Relaxed structures: Ba2IrO6

Films of Ba2IrO6 with (110) faces were cut to different thicknesses. Each has the bulk's composition, and bare surfaces. Indices refer to the conventional cell of the ordered crystal (Fm-3m). The in-plane lattice was held at the bulk's, and all atoms relaxed.

The (110) surface of Ba2IrO6 (Fm-3m), 5.7 Å film, relaxed in r2SCAN:
18
Lattice="5.7776 0 0 0 8.1708 0 0 0 18.5137" pbc="T T F"
O 1.45 4.085 6.659
O 4.328 4.085 6.659
Ir 2.889 4.085 7.737
O 2.889 2.211 7.808
O 2.889 5.96 7.808
Ba 0 2.151 8.039
Ba 0 6.02 8.039
O 1.632 4.085 9.22
O 4.145 4.085 9.22
O 1.257 0 9.293
O 4.521 0 9.293
Ba 2.889 1.935 10.475
Ba 2.889 6.236 10.475
O 0 1.875 10.705
O 0 6.296 10.705
Ir 0 0 10.777
O 1.439 0 11.855
O 4.338 0 11.855

The (110) surface of Ba2IrO6 (Fm-3m), 5.7 Å film, relaxed in PBEsol:
18
Lattice="5.7126 0 0 0 8.0789 0 0 0 18.5137" pbc="T T F"
O 1.424 4.039 6.668
O 4.289 4.039 6.668
O 2.856 2.166 7.842
Ir 2.856 4.039 7.77
O 2.856 5.913 7.842
Ba 0 2.133 8.048
Ba 0 5.946 8.048
O 1.596 4.039 9.242
O 4.117 4.039 9.242
O 1.26 0 9.271
O 4.452 0 9.271
Ba 2.856 1.907 10.466
Ba 2.856 6.172 10.466
Ir 0 0 10.744
O 0 1.874 10.672
O 0 6.205 10.672
O 1.432 0 11.845
O 4.28 0 11.845

The (110) surface of Ba2IrO6 (Fm-3m), 8.6 Å film, relaxed in r2SCAN:
27
Lattice="5.7776 0 0 0 8.1708 0 0 0 21.3704" pbc="T T F"
O 1.463 4.085 6.552
O 4.315 4.085 6.552
Ir 2.889 4.085 7.662
O 2.889 2.232 7.755
O 2.889 5.938 7.755
Ba 0 2.185 8.016
Ba 0 5.986 8.016
O 1.611 4.085 9.11
O 4.167 4.085 9.11
O 1.305 0 9.34
O 4.473 0 9.34
Ir 0 0 10.685
O 0 1.89 10.685
Ba 2.889 2.124 10.685
Ba 2.889 6.047 10.685
O 0 6.28 10.685
O 1.305 0 12.031
O 4.473 0 12.031
O 1.611 4.085 12.26
O 4.167 4.085 12.26
Ba 0 2.185 13.354
Ba 0 5.986 13.354
O 2.889 2.232 13.615
O 2.889 5.938 13.615
Ir 2.889 4.085 13.709
O 1.463 4.085 14.819
O 4.315 4.085 14.819

The (110) surface of Ba2IrO6 (Fm-3m), 8.6 Å film, relaxed in PBEsol:
27
Lattice="5.7126 0 0 0 8.0789 0 0 0 21.3704" pbc="T T F"
O 1.436 4.039 6.58
O 4.277 4.039 6.58
Ir 2.856 4.039 7.707
O 2.856 2.186 7.808
O 2.856 5.893 7.808
Ba 0 2.162 8.045
Ba 0 5.916 8.045
O 1.572 4.039 9.146
O 4.141 4.039 9.146
O 1.303 0 9.336
O 4.41 0 9.336
Ir 0 0 10.685
O 0 1.889 10.685
Ba 2.856 2.099 10.685
Ba 2.856 5.98 10.685
O 0 6.19 10.685
O 1.303 0 12.034
O 4.41 0 12.034
O 1.572 4.039 12.225
O 4.141 4.039 12.225
Ba 0 2.162 13.326
Ba 0 5.916 13.326
O 2.856 2.186 13.563
O 2.856 5.893 13.563
Ir 2.856 4.039 13.663
O 1.436 4.039 14.79
O 4.277 4.039 14.79

The (110) surface of Ba2IrO6 (Fm-3m), 11.4 Å film, relaxed in r2SCAN:
36
Lattice="5.7776 0 0 0 8.1708 0 0 0 24.2272" pbc="T T F"
O 1.47 4.085 6.559
O 4.308 4.085 6.559
Ir 2.889 4.085 7.681
O 2.889 2.232 7.77
O 2.889 5.938 7.77
Ba 0 2.182 8
Ba 0 5.988 8
O 1.611 4.085 9.124
O 4.166 4.085 9.124
O 1.29 0 9.275
O 4.488 0 9.275
Ir 0 0 10.649
O 0 1.879 10.664
Ba 2.889 2.077 10.665
Ba 2.889 6.093 10.665
O 0 6.292 10.664
O 1.339 0 11.932
O 4.438 0 11.932
O 1.549 4.085 12.295
O 4.228 4.085 12.295
Ba 0 2.008 13.562
O 2.889 2.206 13.563
Ir 2.889 4.085 13.578
O 2.889 5.965 13.563
Ba 0 6.163 13.562
O 1.599 4.085 14.952
O 4.178 4.085 14.952
O 1.277 0 15.103
O 4.5 0 15.103
Ba 2.889 1.903 16.227
Ba 2.889 6.268 16.227
Ir 0 0 16.547
O 0 1.853 16.457
O 0 6.318 16.457
O 1.419 0 17.668
O 4.359 0 17.668

The (110) surface of Ba2IrO6 (Fm-3m), 11.4 Å film, relaxed in PBEsol:
36
Lattice="5.7126 0 0 0 8.0789 0 0 0 24.2272" pbc="T T F"
O 1.445 4.039 6.6
O 4.268 4.039 6.6
Ir 2.856 4.039 7.742
O 2.856 2.186 7.842
O 2.856 5.892 7.842
Ba 0 2.161 8.041
Ba 0 5.918 8.041
O 1.57 4.039 9.174
O 4.142 4.039 9.174
O 1.288 0 9.284
O 4.424 0 9.284
Ir 0 0 10.659
O 0 1.879 10.676
Ba 2.856 2.054 10.682
Ba 2.856 6.025 10.682
O 0 6.2 10.676
O 1.34 0 11.946
O 4.373 0 11.946
O 1.516 4.039 12.281
O 4.196 4.039 12.281
Ba 0 1.986 13.545
Ba 0 6.093 13.545
O 2.856 2.16 13.552
Ir 2.856 4.039 13.568
O 2.856 5.919 13.552
O 1.568 4.039 14.943
O 4.145 4.039 14.943
O 1.286 0 15.053
O 4.427 0 15.053
Ba 2.856 1.878 16.186
Ba 2.856 6.2 16.186
O 0 1.853 16.385
O 0 6.226 16.385
Ir 0 0 16.485
O 1.411 0 17.627
O 4.301 0 17.627
